Relaxed point defects in Sc2TiO5 (Cmc21)

Each is one defect in a periodic cell, named by the atoms that it adds and removes. Nearby atoms may have rearranged, and its site needn't be the most stable one. Unless it was free, the lattice is the bulk crystal's, which may come from another functional.

One Sc vacancy (O50Sc19Ti10, atomic moments summing to 0.8 μB), loosely relaxed in r2SCAN:
79
Lattice="0 -10.1408 0 0 0 10.2424 -9.6099 -5.0704 0" pbc="T T T"
O -7.685 -13.186 0.002
Sc -3.855 -8.735 0.007
O -1.922 -8.115 0.004
Sc -5.753 -3.667 0.008
Sc -9.609 -13.706 0.162
O -9.607 -11.874 1.22
Ti -3.868 -11.485 1.238
Ti -9.606 -6.687 1.167
Ti -5.735 -6.419 1.237
O -5.709 -12.025 1.322
O -7.694 -6.968 1.347
O -3.897 -6.954 1.322
O -1.913 -1.897 1.346
Ti -7.727 -11.505 1.357
Ti -1.873 -6.432 1.358
O -7.722 -9.723 1.837
O -1.885 -4.65 1.837
O -3.86 -9.755 1.869
O -5.749 -4.686 1.868
O -0.002 -9.885 2.163
O -7.58 -12.278 3.088
O -5.759 -7.376 3.124
O -2.029 -7.206 3.088
O 0 -2.392 3.064
O -3.851 -2.305 3.124
Sc -7.651 -8.198 3.182
Sc -3.836 -8.142 3.187
Sc -5.773 -3.072 3.187
Sc -1.959 -3.127 3.183
O -9.607 -14.811 3.504
O -7.745 -9.611 4.648
O -1.869 -4.54 4.649
O -3.815 -9.571 4.656
O -5.798 -4.5 4.657
O -7.696 -7.06 5.022
O -1.915 -1.99 5.023
Sc -0.001 -1.409 4.99
O -5.779 -12.153 5.122
Sc -7.741 -11.588 5.053
Sc -3.851 -11.511 5.107
O -3.832 -7.085 5.123
Sc -1.87 -6.518 5.054
Sc -5.76 -6.441 5.107
O -0.001 -7.271 5.288
Ti -7.705 -8.793 6.351
Ti -3.862 -8.762 6.377
Ti -5.758 -3.689 6.378
Ti -1.912 -3.721 6.352
O -0.001 -3.098 6.428
O -5.798 -8.261 6.472
O -3.814 -3.19 6.472
O -7.668 -13.34 6.565
Ti -0.006 -8.555 6.646
O -1.946 -8.27 6.567
O 0 -0.265 6.713
O -7.734 -10.5 6.985
O -3.864 -10.505 6.979
O -5.749 -5.433 6.978
O -1.879 -5.429 6.985
O -7.735 -7.748 8.214
O -1.874 -2.676 8.214
Sc 0 -1.829 8.244
O -5.731 -12.871 8.25
Sc -3.819 -12.077 8.311
O -3.877 -7.801 8.25
Sc -5.789 -7.007 8.31
Sc -7.597 -12.043 8.374
O 0.001 -7.762 8.351
Sc -2.011 -6.971 8.375
O -7.513 -10.674 9.78
O -3.791 -10.669 9.767
O -5.811 -5.6 9.767
O -2.091 -5.602 9.78
O -9.607 -5.547 9.905
O 0 -3.046 10.145
Sc -7.649 -8.779 10.195
O -5.776 -8.113 10.165
Sc -1.961 -3.706 10.196
O -3.833 -3.042 10.165

One Sc vacancy (O50Sc19Ti10, charge +2, atomic moments summing to 0.9 μB), loosely relaxed in r2SCAN:
79
Lattice="0 -10.1408 0 0 0 10.2424 -9.6099 -5.0704 0" pbc="T T T"
Sc -9.607 -13.657 0.046
Sc -3.849 -8.744 0.014
Sc -5.771 -3.705 0.014
Ti -7.724 -11.447 1.115
O -9.584 -11.866 1.18
Ti -5.727 -6.46 1.244
Ti -0.014 -1.586 1.174
Ti -3.898 -11.483 1.277
O -3.889 -6.96 1.343
O -7.711 -6.991 1.352
Ti -1.874 -6.422 1.363
O -1.926 -1.83 1.371
O -5.848 -12.025 1.48
O -7.72 -9.77 1.851
O -3.862 -9.767 1.888
O -5.755 -4.722 1.864
O -1.854 -4.64 1.855
O -9.13 -14.572 2.07
O -7.901 -12.916 3.043
O -5.778 -7.408 3.131
O -1.995 -7.245 3.081
O -3.835 -2.359 3.116
O -0.001 -2.236 3.107
O -8.723 -14.021 3.209
Sc -7.68 -8.198 3.194
Sc -3.83 -8.155 3.199
Sc -5.67 -3.197 3.201
Sc -1.925 -3.108 3.198
O -7.829 -9.634 4.649
O -3.816 -9.583 4.665
O -5.775 -4.551 4.674
O -1.844 -4.531 4.653
O -5.855 -12.156 4.969
Sc -1.866 -6.513 5.043
Sc -3.899 -11.519 5.103
O -7.696 -7.108 5.062
O -3.822 -7.1 5.122
Sc -5.751 -6.486 5.115
O -1.953 -1.992 5.051
Sc -0.021 -1.518 5.134
Sc -7.77 -11.572 5.176
O -0.004 -7.351 5.232
Ti -7.705 -8.78 6.351
Ti -3.866 -8.784 6.386
Ti -5.765 -3.747 6.4
Ti -1.961 -3.733 6.358
O -5.815 -8.28 6.477
O -3.855 -3.194 6.455
O -0.025 -3.102 6.469
O -7.667 -13.343 6.562
O -1.95 -8.291 6.573
Ti -0.049 -8.564 6.66
O -0.006 -0.276 6.758
O -7.716 -10.525 6.968
O -3.913 -10.528 6.979
O -5.768 -5.46 6.996
O -1.91 -5.442 6.973
O -5.723 -12.906 8.24
O -7.762 -7.778 8.243
O -1.903 -2.692 8.244
Sc -7.582 -12.083 8.309
Sc -3.842 -12.075 8.325
O -3.891 -7.819 8.253
O -0.011 -7.703 8.32
Sc -5.8 -7.034 8.324
Sc -0.031 -1.83 8.288
Sc -2.041 -6.95 8.373
O -7.575 -10.629 9.716
O -3.906 -10.685 9.801
O -5.826 -5.625 9.775
O -2.122 -5.591 9.794
O -0.023 -0.449 9.939
O -7.665 -13.143 10.141
Sc -7.666 -8.713 10.218
O -5.778 -8.121 10.191
O -1.926 -8.103 10.239
Sc -2.004 -3.701 10.223
O -3.879 -3.019 10.239
O -0.032 -3.008 10.202

One Sc vacancy (O50Sc19Ti10, charge +2, atomic moments summing to 0.9 μB), loosely relaxed in HSE06:
79
Lattice="0 -10.1408 0 0 0 10.2424 -9.6099 -5.0704 0" pbc="T T T"
Sc -3.853 -8.743 0.01
Sc -0.001 -8.584 0.045
Sc -5.77 -3.702 0.015
Ti -7.725 -11.444 1.107
O -9.586 -11.859 1.162
Ti -5.723 -6.457 1.242
Ti -0.019 -1.615 1.159
Ti -3.896 -11.479 1.271
O -3.905 -6.975 1.339
O -7.714 -7.014 1.352
Ti -1.876 -6.415 1.363
O -1.926 -1.856 1.37
O -5.839 -12.033 1.468
O -7.713 -9.78 1.841
O -1.868 -4.647 1.848
O -3.855 -9.776 1.882
O -5.742 -4.729 1.86
O -9.114 -14.532 2.084
O -7.883 -12.92 3.047
O -5.781 -7.407 3.133
O -2.027 -7.205 3.075
O -3.834 -2.357 3.115
O -0.002 -2.254 3.108
O -8.695 -14.006 3.202
Sc -7.674 -8.209 3.192
Sc -3.84 -8.154 3.199
Sc -5.661 -3.198 3.198
Sc -1.933 -3.114 3.198
O -7.801 -9.632 4.666
O -3.817 -9.579 4.676
O -5.768 -4.545 4.685
O -1.863 -4.529 4.668
O -5.845 -12.153 4.964
Sc -1.887 -6.512 5.042
Sc -3.892 -11.518 5.105
O -7.693 -7.122 5.063
O -3.834 -7.105 5.119
Sc -5.755 -6.486 5.117
O -1.954 -2.002 5.051
Sc -0.021 -1.542 5.139
Sc -7.755 -11.571 5.188
O -0.01 -7.31 5.27
Ti -7.687 -8.787 6.354
Ti -3.865 -8.788 6.383
Ti -5.764 -3.75 6.396
Ti -1.974 -3.739 6.361
O -5.812 -8.272 6.488
O -3.858 -3.187 6.461
O -0.02 -3.11 6.477
O -7.662 -13.327 6.562
Ti -0.059 -8.566 6.643
O -1.958 -8.28 6.572
O -0.008 -0.273 6.736
O -7.69 -10.518 6.97
O -3.902 -10.517 6.977
O -5.772 -5.445 6.994
O -1.939 -5.429 6.975
O -5.723 -12.9 8.239
O -7.76 -7.764 8.246
O -1.906 -2.681 8.245
Sc -7.576 -12.086 8.309
Sc -3.845 -12.07 8.325
O -3.891 -7.815 8.254
O -0.017 -7.732 8.305
Sc -5.795 -7.022 8.327
Sc -0.033 -1.837 8.288
Sc -2.051 -6.946 8.377
O -7.575 -10.636 9.724
O -3.895 -10.689 9.81
O -5.826 -5.625 9.786
O -2.13 -5.593 9.799
O -0.026 -0.463 9.965
O -7.669 -13.144 10.131
Sc -7.659 -8.713 10.216
O -5.779 -8.12 10.181
O -1.929 -8.103 10.235
Sc -2.012 -3.705 10.218
O -3.88 -3.018 10.227
O -0.032 -3.018 10.198

One Sc vacancy (O50Sc19Ti10, charge +1, atomic moments summing to 1.7 μB), loosely relaxed in HSE06:
79
Lattice="0 -10.1408 0 0 0 10.2424 -9.6099 -5.0704 0" pbc="T T T"
Sc -3.862 -8.741 0.015
Sc -5.754 -3.67 0.016
Ti -0.002 -1.695 1.13
O -0.001 -6.858 1.203
O -5.715 -12.03 1.345
Ti -3.886 -11.483 1.253
O -3.898 -6.959 1.345
Ti -5.724 -6.414 1.252
Ti -7.736 -11.498 1.367
O -7.71 -6.976 1.362
Ti -1.873 -6.429 1.37
O -1.906 -1.905 1.362
O -3.854 -9.764 1.877
O -7.751 -9.732 1.854
O -5.764 -4.694 1.877
O -1.865 -4.663 1.855
O -9.586 -14.638 2.37
O -7.58 -12.294 3.088
O -5.774 -7.382 3.136
O -2.029 -7.229 3.087
O -3.838 -2.312 3.135
O -0.002 -2.268 3.105
Sc -7.664 -8.186 3.201
Sc -3.854 -8.15 3.199
Sc -5.757 -3.078 3.199
Sc -1.949 -3.116 3.202
O -9.463 -14.452 3.55
O -7.76 -9.604 4.672
O -3.81 -9.573 4.677
O -5.809 -4.501 4.676
O -1.855 -4.534 4.672
Sc -1.881 -6.517 5.049
O -5.783 -12.16 5.122
Sc -7.733 -11.586 5.051
Sc -3.862 -11.515 5.122
O -7.678 -7.08 5.055
O -3.83 -7.092 5.121
Sc -5.75 -6.442 5.122
O -1.935 -2.008 5.055
Sc -0.002 -1.551 5.149
O -0.003 -7.306 5.273
Ti -7.662 -8.811 6.369
Ti -3.855 -8.78 6.386
Ti -5.767 -3.708 6.386
Ti -1.956 -3.739 6.369
O -5.793 -8.268 6.491
O -3.821 -3.198 6.491
O -0.001 -3.111 6.481
O -7.669 -13.336 6.574
Ti -0.008 -8.547 6.647
O -1.945 -8.268 6.576
O -0.002 -0.266 6.748
O -7.693 -10.501 6.983
O -3.861 -10.503 6.988
O -5.754 -5.432 6.988
O -1.922 -5.431 6.981
O -7.739 -7.747 8.244
O -1.876 -2.679 8.243
O -5.723 -12.874 8.252
Sc -3.823 -12.072 8.329
O -3.891 -7.803 8.252
O -0.002 -7.711 8.319
Sc -5.79 -7 8.329
Sc -0.003 -1.843 8.279
Sc -7.561 -12.024 8.366
Sc -2.052 -6.953 8.367
O -7.508 -10.683 9.798
O -3.811 -10.679 9.793
O -5.795 -5.607 9.793
O -2.099 -5.613 9.799
O -0.004 -0.472 9.997
O -7.677 -13.185 10.223
Sc -7.624 -8.799 10.209
Sc -0.002 -8.574 10.228
O -5.776 -8.107 10.184
O -1.937 -8.114 10.225
Sc -1.991 -3.729 10.211
O -0.002 -3.068 10.167
O -3.839 -3.037 10.184

One Sc vacancy (O50Sc19Ti10, atomic moments summing to 0.8 μB), loosely relaxed in HSE06:
79
Lattice="0 -10.1408 0 0 0 10.2424 -9.6099 -5.0704 0" pbc="T T T"
O -7.686 -13.181 0
Sc -3.859 -8.734 0.004
O -1.923 -8.111 0.002
Sc -5.751 -3.664 0.005
Sc 0 -8.634 0.163
O -9.609 -11.88 1.224
Ti -3.871 -11.484 1.235
Ti -9.607 -6.697 1.159
Ti -5.733 -6.414 1.235
O -5.702 -12.032 1.322
O -7.696 -6.983 1.348
O -3.907 -6.962 1.321
O -1.913 -1.911 1.347
Ti -7.73 -11.494 1.359
Ti -1.872 -6.424 1.36
O -7.713 -9.728 1.834
O -1.897 -4.658 1.834
O -3.86 -9.763 1.861
O -5.752 -4.693 1.861
O -0.001 -9.894 2.167
O -7.558 -12.261 3.083
O -5.764 -7.376 3.126
O -2.051 -7.192 3.083
O -0.001 -2.396 3.066
O -3.845 -2.306 3.125
Sc -7.655 -8.2 3.184
Sc -3.848 -8.145 3.185
Sc -5.762 -3.075 3.185
Sc -1.956 -3.131 3.183
O -9.607 -14.824 3.462
O -7.733 -9.608 4.661
O -3.819 -9.568 4.666
O -5.793 -4.495 4.665
O -1.878 -4.537 4.661
O -7.69 -7.067 5.021
Sc -9.608 -6.503 4.999
O -1.918 -1.996 5.022
O -5.776 -12.158 5.117
Sc -7.734 -11.588 5.052
Sc -3.849 -11.513 5.109
O -3.835 -7.089 5.117
Sc -1.876 -6.517 5.051
Sc -5.759 -6.44 5.11
O -0.001 -7.266 5.301
Ti -7.699 -8.799 6.353
Ti -3.86 -8.767 6.375
Ti -5.757 -3.695 6.376
Ti -1.918 -3.729 6.353
O 0 -3.095 6.435
O -5.797 -8.253 6.479
O -3.813 -3.182 6.48
O -7.66 -13.328 6.563
Ti -0.004 -8.547 6.644
O -1.95 -8.259 6.565
O 0 -0.255 6.699
O -7.718 -10.489 6.984
O -3.859 -10.495 6.976
O -5.75 -5.424 6.976
O -1.892 -5.419 6.984
O -5.734 -12.865 8.25
O -3.876 -7.796 8.25
O -7.735 -7.741 8.219
Sc -9.609 -6.9 8.247
O -1.873 -2.67 8.219
Sc -3.821 -12.074 8.312
O 0 -7.766 8.339
Sc -5.787 -7.003 8.312
Sc -7.598 -12.037 8.373
Sc -2.012 -6.967 8.374
O -7.523 -10.676 9.782
O -3.796 -10.673 9.776
O -5.808 -5.602 9.776
O -2.081 -5.605 9.783
O -9.609 -5.555 9.918
O 0 -3.045 10.149
Sc -7.648 -8.782 10.194
O -5.778 -8.109 10.159
Sc -1.963 -3.71 10.195
O -3.832 -3.04 10.158

One Sc vacancy (O50Sc19Ti10, charge -1), loosely relaxed in HSE06:
79
Lattice="0 -10.1408 0 0 0 10.2424 -9.6099 -5.0704 0" pbc="T T T"
O -7.699 -13.178 0.017
Sc -3.852 -8.731 0.009
O -1.911 -8.108 0.018
Sc -5.759 -3.66 0.01
Sc 0 -8.687 0.298
Ti -3.852 -11.488 1.236
O 0.001 -6.781 1.238
Ti -9.607 -6.614 1.191
Ti -5.753 -6.418 1.236
O -5.696 -12.034 1.321
O -7.685 -6.996 1.344
O -3.914 -6.964 1.32
O -1.925 -1.924 1.344
Ti -7.724 -11.49 1.357
Ti -1.878 -6.42 1.357
O -7.7 -9.724 1.834
O -1.91 -4.654 1.835
O -3.865 -9.765 1.862
O -5.747 -4.694 1.862
O -0.001 -9.957 2.073
O 0 -2.452 3.038
O -7.537 -12.236 3.086
O -5.763 -7.376 3.132
O -2.073 -7.166 3.085
O -3.847 -2.307 3.132
Sc -7.657 -8.205 3.186
Sc -3.845 -8.145 3.188
Sc -5.766 -3.074 3.188
Sc -1.953 -3.133 3.187
O -0.003 -9.881 3.505
O -7.731 -9.61 4.66
O -3.834 -9.57 4.665
O -5.778 -4.499 4.665
O -1.881 -4.54 4.66
Sc 0.001 -1.274 4.852
O -7.719 -7.072 5.021
O -1.89 -2 5.022
O -5.763 -12.158 5.118
Sc -7.728 -11.588 5.061
Sc -3.826 -11.519 5.114
O -3.847 -7.088 5.118
Sc -1.881 -6.518 5.06
Sc -5.783 -6.448 5.114
O 0 -7.233 5.315
Ti -7.73 -8.794 6.354
Ti -3.865 -8.761 6.373
Ti -5.752 -3.69 6.373
Ti -1.885 -3.723 6.354
O -5.792 -8.246 6.479
O -3.817 -3.175 6.479
O 0 -3.169 6.48
O -7.657 -13.324 6.559
Ti -0.004 -8.551 6.635
O -1.952 -8.254 6.561
O 0.001 -0.25 6.687
O -7.717 -10.493 6.989
O -3.861 -10.494 6.98
O -5.749 -5.423 6.979
O -1.894 -5.422 6.988
O -7.722 -7.736 8.213
O -1.887 -2.667 8.214
Sc 0 -1.841 8.24
O -5.741 -12.866 8.257
Sc -3.823 -12.079 8.312
O -3.868 -7.795 8.257
O 0 -7.765 8.319
Sc -5.785 -7.007 8.311
Sc -7.619 -12.046 8.382
Sc -1.989 -6.975 8.383
O -7.542 -10.669 9.779
O -3.793 -10.672 9.777
O -5.811 -5.601 9.776
O -2.061 -5.599 9.78
O -9.608 -5.553 9.87
O 0.001 -3.035 10.128
Sc -7.665 -8.764 10.197
O -5.775 -8.114 10.154
Sc -1.945 -3.694 10.199
O -3.835 -3.045 10.155

One Sc vacancy (O50Sc19Ti10, charge -2, atomic moments summing to 0.9 μB), loosely relaxed in HSE06:
79
Lattice="0 -10.1408 0 0 0 10.2424 -9.6099 -5.0704 0" pbc="T T T"
O -7.686 -13.194 0.009
Sc -3.854 -8.742 0.01
O -1.923 -8.122 0.011
Sc -5.756 -3.672 0.01
Sc 0.001 -8.754 0.18
O -9.608 -11.864 1.214
Ti -3.842 -11.503 1.235
Ti -5.762 -6.432 1.235
O -5.695 -12.052 1.325
Ti -7.746 -11.518 1.34
O -3.915 -6.982 1.324
Ti -9.607 -6.422 1.252
Ti -1.856 -6.448 1.34
O -7.68 -6.982 1.358
O -1.929 -1.91 1.359
O -7.715 -9.742 1.847
O -1.894 -4.671 1.847
O -9.609 -14.958 1.878
O -3.868 -9.776 1.861
O -5.743 -4.705 1.862
O -7.552 -12.269 3.083
O -5.765 -7.391 3.133
O -2.057 -7.2 3.083
O 0 -2.386 3.133
O -3.844 -2.32 3.133
Sc -7.674 -8.197 3.181
Sc -3.839 -8.158 3.182
Sc -5.771 -3.087 3.182
Sc -1.936 -3.127 3.181
O -7.697 -9.616 4.656
O -3.832 -9.591 4.661
O -5.781 -4.52 4.661
O -1.914 -4.545 4.656
O -0.002 -9.635 4.844
Sc -7.717 -11.582 5.047
Sc -1.891 -6.511 5.046
O -5.76 -12.177 5.108
Sc -3.841 -11.536 5.117
O -7.675 -7.121 5.067
O -3.849 -7.108 5.108
Sc -9.609 -6.577 5.089
Sc -5.767 -6.465 5.116
O -1.933 -2.051 5.068
O 0 -7.065 5.374
Ti -7.674 -8.825 6.374
Ti -3.835 -8.782 6.371
Ti -1.942 -3.754 6.374
Ti -5.781 -3.711 6.372
O -7.654 -13.33 6.533
Ti -0.004 -8.621 6.463
O -9.609 -8.283 6.463
O -5.762 -8.274 6.486
O -1.954 -8.26 6.534
O -3.847 -3.203 6.487
O 0 -0.354 6.882
O -7.658 -10.518 6.988
O -3.85 -10.517 6.978
O -5.759 -5.447 6.978
O -1.953 -5.448 6.988
O -7.69 -7.803 8.203
O -1.918 -2.733 8.203
O -5.753 -12.894 8.258
Sc -3.833 -12.107 8.318
O -3.855 -7.824 8.258
O 0 -7.8 8.287
Sc -9.609 -7.009 8.306
Sc -5.774 -7.036 8.318
Sc -7.663 -12.089 8.376
Sc -1.945 -7.018 8.376
O -9.608 -5.598 9.749
O -7.564 -10.69 9.779
O -3.801 -10.686 9.771
O -5.802 -5.615 9.771
O -2.04 -5.619 9.78
O 0.001 -3.086 10.104
Sc -7.694 -8.778 10.221
O -5.781 -8.124 10.165
Sc -1.916 -3.707 10.222
O -3.828 -3.054 10.166

One Sc vacancy (O50Sc19Ti10, charge -3), loosely relaxed in HSE06:
79
Lattice="0 -10.1408 0 0 0 10.2424 -9.6099 -5.0704 0" pbc="T T T"
O -7.68 -13.197 0.016
Sc -3.85 -8.738 0.003
O -1.928 -8.126 0.019
Sc -5.76 -3.668 0.003
Sc 0.001 -8.759 0.127
O -9.608 -11.859 1.213
Ti -3.838 -11.502 1.234
Ti -5.766 -6.432 1.233
O -5.692 -12.049 1.325
Ti -7.749 -11.516 1.336
O -3.92 -6.979 1.324
Ti -9.607 -6.405 1.262
Ti -1.85 -6.447 1.336
O -7.672 -6.975 1.359
O -1.938 -1.902 1.359
O -9.608 -14.939 1.854
O -3.866 -9.773 1.857
O -7.712 -9.738 1.852
O -5.745 -4.703 1.857
O -1.896 -4.667 1.853
O -7.547 -12.26 3.081
O -5.771 -7.388 3.136
O -2.062 -7.191 3.08
O 0 -2.356 3.128
O -3.839 -2.318 3.136
Sc -7.698 -8.175 3.195
Sc -3.841 -8.15 3.184
Sc -5.771 -3.08 3.184
Sc -1.912 -3.104 3.196
O -3.848 -9.597 4.65
O -5.764 -4.526 4.65
O -7.701 -9.6 4.654
O -0.002 -9.559 4.721
O -1.911 -4.53 4.655
O -5.762 -12.181 5.103
Sc -7.74 -11.576 5.051
Sc -3.842 -11.54 5.122
O -7.691 -7.089 5.076
O -3.847 -7.111 5.102
Sc -5.767 -6.47 5.121
Sc -1.868 -6.505 5.05
O -1.919 -2.018 5.076
Sc 0 -1.342 5.129
O 0 -6.976 5.434
Ti -0.002 -8.779 6.28
Ti -7.693 -8.82 6.374
Ti -3.826 -8.779 6.361
Ti -5.788 -3.709 6.361
Ti -1.921 -3.75 6.375
O -7.651 -13.365 6.497
O -5.766 -8.259 6.481
O -1.959 -8.295 6.496
O -3.842 -3.189 6.482
O 0.001 -3.244 6.485
O -7.635 -10.513 6.99
O -3.855 -10.52 6.977
O -5.755 -5.45 6.976
O -1.977 -5.443 6.99
O 0.001 -0.415 6.997
O -5.766 -12.903 8.249
O -7.679 -7.812 8.216
O -3.842 -7.834 8.25
O -1.93 -2.743 8.217
Sc -3.842 -12.114 8.312
O 0 -7.795 8.336
Sc -5.765 -7.043 8.311
Sc 0.001 -1.958 8.311
Sc -7.712 -12.109 8.352
Sc -1.896 -7.038 8.352
O -7.578 -10.698 9.774
O -3.804 -10.686 9.767
O -9.609 -5.621 9.76
O -5.799 -5.615 9.766
O -2.026 -5.628 9.774
O 0 -3.11 10.134
Sc -7.693 -8.785 10.224
O -5.777 -8.126 10.163
Sc -1.916 -3.715 10.226
O -3.832 -3.056 10.165

One Ti vacancy (O50Sc20Ti9, charge -2), loosely relaxed in r2SCAN:
79
Lattice="0 -10.1408 0 0 0 10.2424 -9.6099 -5.0704 0" pbc="T T T"
O -7.658 -13.218 0.034
O -9.609 -8.165 0.036
O -1.95 -8.148 0.033
Ti -7.621 -11.513 1.244
Ti -1.98 -6.441 1.245
Ti -3.817 -11.505 1.273
O 0.001 -6.929 1.338
Ti -9.606 -6.657 1.262
Ti -5.784 -6.435 1.273
O -5.724 -12.014 1.357
O -7.683 -6.992 1.37
O -3.883 -6.944 1.357
O -1.925 -1.922 1.37
O -7.674 -9.781 1.859
O -3.861 -9.774 1.882
O -5.749 -4.702 1.881
O -1.936 -4.71 1.859
O -0.001 -9.925 2.207
O -7.634 -12.438 3.085
O -5.787 -7.392 3.112
O -1.977 -7.367 3.085
O -0.001 -2.467 3.065
O -3.823 -2.322 3.113
Sc -7.677 -8.218 3.229
Sc -3.874 -8.167 3.219
Sc -0.001 -7.927 3.194
Sc -5.736 -3.098 3.219
Sc -1.934 -3.149 3.229
O 0 -9.888 3.696
O -7.59 -9.612 4.682
O -3.842 -9.582 4.654
O -5.772 -4.512 4.653
O -2.019 -4.543 4.682
O 0 -6.912 4.867
O -5.715 -12.131 5.032
O -7.716 -7.086 5.047
O -3.896 -7.059 5.03
O -1.894 -2.016 5.048
Sc -3.811 -11.505 5.145
Sc -5.799 -6.435 5.145
Sc -7.688 -11.573 5.185
Sc -1.923 -6.506 5.186
Sc 0 -1.287 5.198
Ti -7.701 -8.779 6.378
Ti -3.825 -8.741 6.389
Ti -5.785 -3.67 6.388
Ti -1.91 -3.71 6.377
O -7.516 -13.225 6.496
O -5.801 -8.221 6.498
O -2.094 -8.156 6.497
O -3.808 -3.151 6.499
O 0 -3.226 6.456
O 0.001 -0.497 6.928
O -7.722 -10.497 7.023
O -3.849 -10.513 7
O -5.763 -5.442 7
O -1.888 -5.428 7.023
O -5.715 -12.902 8.306
Sc -7.705 -12.153 8.287
Sc -3.821 -12.094 8.316
O -7.714 -7.808 8.272
O -3.893 -7.832 8.308
Sc -1.902 -7.086 8.287
Sc -5.788 -7.023 8.316
Sc -9.608 -6.903 8.276
O -1.893 -2.736 8.273
O -9.608 -12.708 8.521
O -7.564 -10.711 9.771
O -3.796 -10.693 9.793
O -5.808 -5.623 9.793
O -2.038 -5.641 9.77
O -9.608 -5.586 9.971
Sc -7.665 -8.784 10.213
Sc -3.865 -8.757 10.238
Sc 0 -8.658 10.211
O -5.781 -8.128 10.223
Sc -5.744 -3.686 10.237
Sc -1.944 -3.713 10.212
O -3.827 -3.059 10.222

One Ti vacancy (O50Sc20Ti9), loosely relaxed in r2SCAN:
79
Lattice="0 -10.1408 0 0 0 10.2424 -9.6099 -5.0704 0" pbc="T T T"
Sc -9.593 -13.799 0.025
O -7.652 -13.235 0.034
Sc -7.622 -8.822 0.029
O -1.929 -8.148 0.021
Sc -5.739 -3.698 0.005
Sc -1.927 -3.741 0.034
Ti -7.639 -11.556 1.275
Ti -3.817 -11.518 1.265
Ti -1.931 -6.487 1.267
Ti -9.579 -6.433 1.275
Ti -5.74 -6.441 1.266
O -9.602 -12.046 1.398
O -5.72 -12.028 1.373
O -7.678 -6.984 1.37
O -3.852 -6.97 1.363
O -1.869 -1.903 1.364
O -7.652 -9.803 1.896
O -3.827 -9.782 1.865
O -5.728 -4.724 1.881
O -1.91 -4.736 1.883
O -9.575 -14.904 1.978
O -7.644 -12.533 3.105
O -9.591 -7.437 3.139
O -5.749 -7.405 3.134
O -1.959 -7.414 3.093
O -3.805 -2.337 3.106
Sc -9.608 -13.178 3.234
Sc -7.632 -8.218 3.209
Sc -3.85 -8.208 3.212
Sc -1.933 -3.154 3.185
Sc -5.733 -3.129 3.218
O -3.953 -9.635 4.649
O -7.633 -9.582 4.703
O -5.711 -4.536 4.662
O -1.977 -4.512 4.671
O -9.598 -11.94 4.805
O -0.484 -9.574 4.801
O -5.726 -12.164 5.046
Sc -0.015 -1.442 4.967
Sc -3.834 -11.565 5.115
O -3.822 -7.147 5.137
O -7.692 -7.023 5.059
Sc -5.742 -6.441 5.139
Sc -1.878 -6.449 5.084
O -1.906 -2.035 5.067
Sc -7.697 -11.577 5.172
O -0.715 -9.234 6.212
O -1.883 -8.364 6.336
Ti -7.714 -8.788 6.394
Ti -3.96 -8.842 6.364
Ti -5.82 -3.689 6.399
Ti -1.954 -3.714 6.39
O -7.543 -13.251 6.495
O -5.8 -8.299 6.498
O -9.604 -8.079 6.49
O -3.797 -3.191 6.505
O -3.832 -10.556 6.993
O -7.797 -10.486 7.031
O -5.801 -5.477 6.999
O -1.847 -5.461 6.978
O -3.789 -7.862 8.177
O -5.72 -12.928 8.298
Sc -7.722 -12.168 8.308
Sc -3.832 -12.145 8.346
O -7.67 -7.826 8.28
Sc -5.732 -7.036 8.324
Sc -1.831 -7.046 8.329
O -1.898 -2.797 8.285
O -9.603 -12.789 8.501
Sc -9.591 -7.184 8.469
O -7.591 -10.741 9.803
O -3.789 -10.714 9.781
O -1.971 -5.656 9.784
O -9.593 -5.639 9.755
O -5.749 -5.639 9.788
Sc -3.826 -8.78 10.229
O -9.579 -8.204 10.204
O -5.735 -8.142 10.192
O -3.812 -3.07 10.241

One Ti vacancy (O50Sc20Ti9, charge +2), loosely relaxed in r2SCAN:
79
Lattice="0 -10.1408 0 0 0 10.2424 -9.6099 -5.0704 0" pbc="T T T"
Sc -0.041 -8.7 0.024
O -1.964 -8.057 0.024
Sc -1.94 -3.637 0.042
Ti -7.679 -11.505 1.234
Ti -3.874 -11.498 1.245
Ti -9.595 -6.403 1.287
Ti -5.759 -6.41 1.252
Ti -1.975 -6.409 1.289
O -5.774 -12.022 1.355
O -7.677 -6.955 1.366
O -3.877 -6.936 1.368
O -0.024 -6.92 1.394
O -1.921 -1.856 1.369
O -3.868 -9.756 1.85
O -7.649 -9.766 1.853
O -5.789 -4.694 1.865
O -1.965 -4.666 1.901
O -0.023 -9.788 1.992
O -7.687 -12.463 3.118
O -9.6 -7.432 3.118
O -1.982 -7.373 3.092
O -3.879 -2.285 3.128
Sc -7.641 -8.211 3.178
Sc -3.847 -8.23 3.198
Sc -0.016 -8.067 3.178
O -5.732 -7.399 3.152
Sc -5.786 -3.113 3.205
Sc -1.97 -3.055 3.172
O -7.739 -9.59 4.673
O -3.863 -9.619 4.67
O -5.646 -4.551 4.654
O -1.982 -4.404 4.666
O -9.329 -14.663 4.803
O -0.093 -6.99 4.914
Sc -9.581 -6.629 5.02
Sc -1.921 -6.307 4.979
O -5.81 -12.191 5.129
Sc -7.781 -11.544 5.099
Sc -3.873 -11.547 5.123
O -7.651 -7.102 5.067
Sc -5.728 -6.476 5.098
O -1.924 -1.943 5.1
O -3.749 -7.202 5.244
O -9.296 -14.318 6.162
O -7.629 -13.299 6.424
Ti -7.786 -8.826 6.393
Ti -4.118 -8.837 6.397
Ti -5.708 -3.756 6.387
Ti -1.951 -3.69 6.429
O -5.857 -8.334 6.502
O -3.834 -3.207 6.507
O -0.024 -3.103 6.492
O -9.313 -5.338 6.832
O -1.886 -5.459 6.935
O -3.878 -10.55 6.997
O -7.821 -10.533 6.996
O -5.791 -5.491 6.976
O -3.718 -7.88 8.081
O -5.802 -12.928 8.216
O -7.701 -7.791 8.241
O -1.923 -2.723 8.25
Sc -7.796 -12.145 8.321
Sc -3.882 -12.11 8.343
Sc -5.764 -7.038 8.338
O -0.08 -7.74 8.404
Sc -9.607 -7.05 8.431
Sc -1.87 -6.911 8.418
O -7.68 -10.7 9.765
O -3.828 -10.686 9.772
O -5.747 -5.622 9.766
O -1.977 -5.553 9.81
O -0.018 -0.514 9.803
O -5.745 -8.126 10.142
O -7.711 -13.196 10.234
Sc -7.67 -8.767 10.235
Sc -3.835 -8.764 10.239
O -9.603 -8.112 10.184
Sc -5.796 -3.681 10.233
O -3.868 -3.033 10.21
